Relaxed structures: Fm-3m RbCl(100) on P-3m1 SnS2(0001)

5 cells of RbCl(100) on 9 of SnS2(0001), with [001] along [1-100]; the film is strained by +0.6% and −3.2% in the plane and +0.5% along its normal. The learned potential PET-MAD placed the film on the substrate, for up to three pairs of terminations. DFT then relaxed up to 6 Å on each side of the interface, with the rest of the substrate held and the rest of the film rigid, and the same atoms of each slab alone.

The interface (30 Cl, 30 Rb, 72 S and 36 Sn atoms), relaxed in r2SCAN+rVV10:
168
Lattice="0 6.3461 0 -16.4878 -3.1731 0 0 0 53.76" pbc="T T F"
S -14.654 -2.113 6.706
S -10.99 -2.113 6.706
S -16.486 1.06 6.706
S -12.822 1.06 6.706
S -9.158 1.06 6.706
S -5.494 1.06 6.706
S -1.83 1.06 6.706
S -7.326 4.234 6.706
S -3.662 4.233 6.706
Sn -16.486 -3.17 8.17
Sn -14.654 0.003 8.17
Sn -10.99 0.003 8.17
Sn -7.326 0.003 8.17
Sn -3.662 0.003 8.17
Sn -12.822 3.176 8.17
Sn -9.158 3.176 8.17
Sn -5.494 3.176 8.17
Sn -1.83 3.176 8.17
S -12.824 -1.055 9.633
S -9.16 -1.055 9.633
S -5.496 -1.055 9.633
S -14.656 2.118 9.633
S -10.992 2.118 9.633
S -7.328 2.118 9.633
S -3.664 2.118 9.633
S 0 2.118 9.633
S -1.832 5.291 9.633
S -14.656 -2.115 12.63
S -10.992 -2.115 12.63
S -12.824 1.058 12.63
S -9.16 1.058 12.63
S -5.496 1.058 12.63
S -1.832 1.058 12.63
S -7.328 4.231 12.63
S -3.664 4.231 12.63
S 0 4.231 12.63
Sn -14.656 0 14.094
Sn -10.992 0 14.094
Sn -7.328 0 14.094
Sn -3.664 0 14.094
Sn 0 0 14.094
Sn -12.824 3.173 14.094
Sn -9.16 3.173 14.094
Sn -5.496 3.173 14.094
Sn -1.832 3.173 14.094
S -12.824 -1.058 15.558
S -9.16 -1.058 15.558
S -5.496 -1.058 15.558
S -14.656 2.115 15.558
S -10.992 2.115 15.558
S -7.328 2.115 15.558
S -3.664 2.115 15.558
S 0 2.115 15.558
S -1.832 5.288 15.558
S -14.656 -2.115 18.559
S -10.992 -2.115 18.559
S -12.824 1.058 18.559
S -9.16 1.058 18.559
S -5.496 1.058 18.559
S -1.832 1.058 18.559
S -7.328 4.231 18.559
S -3.664 4.231 18.559
S 0 4.231 18.559
Sn -14.656 0 20.022
Sn -10.992 0 20.022
Sn -7.328 0 20.022
Sn -3.664 0 20.022
Sn 0 0 20.022
Sn -12.824 3.173 20.022
Sn -9.16 3.173 20.022
Sn -5.496 3.173 20.022
Sn -1.832 3.173 20.022
S -12.824 -1.058 21.486
S -9.16 -1.058 21.486
S -5.496 -1.058 21.486
S -14.656 2.115 21.486
S -10.992 2.115 21.486
S -7.328 2.115 21.486
S -3.664 2.115 21.486
S 0 2.115 21.486
S -1.832 5.288 21.486
S -14.643 -2.124 24.497
S -11.001 -2.112 24.501
S -9.175 1.05 24.497
S -12.817 1.061 24.502
S -5.482 1.055 24.502
S -1.847 1.055 24.502
S -7.322 4.221 24.496
S -3.664 4.236 24.503
S -0.008 4.221 24.495
Sn -14.65 -0.002 25.949
Sn -7.326 -0.002 25.944
Sn -9.168 3.171 25.949
Sn -0.004 6.344 25.944
Sn -10.994 -0.007 25.978
Sn -3.665 -0.009 25.987
Sn -12.824 3.167 25.977
Sn -5.492 3.17 25.965
Sn -1.837 3.17 25.965
S -16.482 -1.079 27.414
S -9.151 -1.074 27.426
S -12.821 -1.049 27.434
S -14.667 2.099 27.426
S -10.997 2.124 27.433
S -7.336 2.094 27.413
S -3.664 2.128 27.433
S -5.499 5.285 27.437
S -1.83 5.286 27.437
Rb -13.571 0.523 30.616
Cl -10.271 0.517 30.631
Rb -6.973 0.515 30.617
Cl -3.677 0.511 30.638
Rb -0.381 0.515 30.618
Cl -13.571 3.691 30.632
Rb -10.271 3.696 30.616
Cl -6.973 3.699 30.632
Rb -3.677 3.699 30.621
Cl -0.382 3.699 30.633
Cl -13.572 0.516 33.882
Rb -10.275 0.516 33.886
Cl -6.978 0.515 33.883
Rb -3.679 0.515 33.889
Cl -0.382 0.515 33.883
Rb -13.572 3.689 33.886
Cl -10.274 3.688 33.883
Rb -6.977 3.688 33.886
Cl -3.679 3.688 33.885
Rb -0.382 3.688 33.886
Rb -13.573 0.514 37.169
Cl -10.275 0.514 37.169
Rb -6.978 0.514 37.169
Cl -3.68 0.514 37.169
Rb -0.382 0.514 37.169
Cl -13.573 3.687 37.169
Rb -10.275 3.687 37.169
Cl -6.978 3.687 37.169
Rb -3.68 3.687 37.169
Cl -0.382 3.687 37.169
Cl -13.573 0.514 40.462
Rb -10.275 0.514 40.462
Cl -6.978 0.514 40.462
Rb -3.68 0.514 40.462
Cl -0.382 0.514 40.462
Rb -13.573 3.687 40.462
Cl -10.275 3.687 40.462
Rb -6.978 3.687 40.462
Cl -3.68 3.687 40.462
Rb -0.382 3.687 40.462
Rb -13.562 0.521 43.755
Cl -10.271 0.523 43.766
Rb -6.967 0.521 43.755
Cl -3.675 0.523 43.766
Rb -0.372 0.521 43.755
Cl -13.568 3.696 43.766
Rb -10.265 3.694 43.755
Cl -6.973 3.696 43.766
Rb -3.669 3.694 43.755
Cl -0.378 3.696 43.766
Cl -13.572 0.52 47.025
Rb -10.274 0.519 47.023
Cl -6.977 0.52 47.025
Rb -3.679 0.519 47.023
Cl -0.382 0.52 47.025
Rb -13.571 3.692 47.023
Cl -10.275 3.693 47.025
Rb -6.976 3.692 47.023
Cl -3.68 3.693 47.025
Rb -0.381 3.692 47.023

The strained slab of Fm-3m RbCl(100) alone (30 Cl and 30 Rb atoms), relaxed in r2SCAN+rVV10:
60
Lattice="0 6.3461 0 -16.4878 -3.1731 0 0 0 30.24" pbc="T T F"
Rb -13.587 0.528 6.909
Cl -10.291 0.525 6.908
Rb -6.987 0.528 6.912
Cl -3.696 0.523 6.913
Rb -0.403 0.524 6.924
Cl -13.595 3.702 6.918
Rb -10.292 3.699 6.931
Cl -6.996 3.703 6.919
Rb -3.698 3.687 6.922
Cl -0.401 3.7 6.915
Cl -13.574 0.516 10.173
Rb -10.274 0.519 10.177
Cl -6.983 0.519 10.174
Rb -3.68 0.518 10.182
Cl -0.387 0.521 10.179
Rb -13.577 3.69 10.183
Cl -10.281 3.695 10.182
Rb -6.976 3.693 10.186
Cl -3.68 3.691 10.178
Rb -0.377 3.694 10.18
Rb -13.575 0.509 13.475
Cl -10.277 0.509 13.475
Rb -6.98 0.509 13.475
Cl -3.682 0.509 13.475
Rb -0.385 0.509 13.475
Cl -13.575 3.682 13.475
Rb -10.277 3.682 13.475
Cl -6.98 3.682 13.475
Rb -3.682 3.682 13.475
Cl -0.385 3.682 13.475
Cl -13.575 0.509 16.769
Rb -10.277 0.509 16.769
Cl -6.98 0.509 16.769
Rb -3.682 0.509 16.769
Cl -0.385 0.509 16.769
Rb -13.575 3.682 16.769
Cl -10.277 3.682 16.769
Rb -6.98 3.682 16.769
Cl -3.682 3.682 16.769
Rb -0.385 3.682 16.769
Rb -13.564 0.516 20.062
Cl -10.273 0.518 20.073
Rb -6.969 0.516 20.062
Cl -3.677 0.518 20.073
Rb -0.374 0.516 20.062
Cl -13.57 3.691 20.073
Rb -10.267 3.689 20.062
Cl -6.975 3.691 20.073
Rb -3.671 3.689 20.062
Cl -0.38 3.691 20.073
Cl -13.574 0.515 23.332
Rb -10.276 0.514 23.33
Cl -6.979 0.515 23.332
Rb -3.681 0.514 23.33
Cl -0.384 0.515 23.332
Rb -13.573 3.687 23.33
Cl -10.277 3.688 23.332
Rb -6.978 3.687 23.33
Cl -3.682 3.688 23.332
Rb -0.383 3.687 23.33
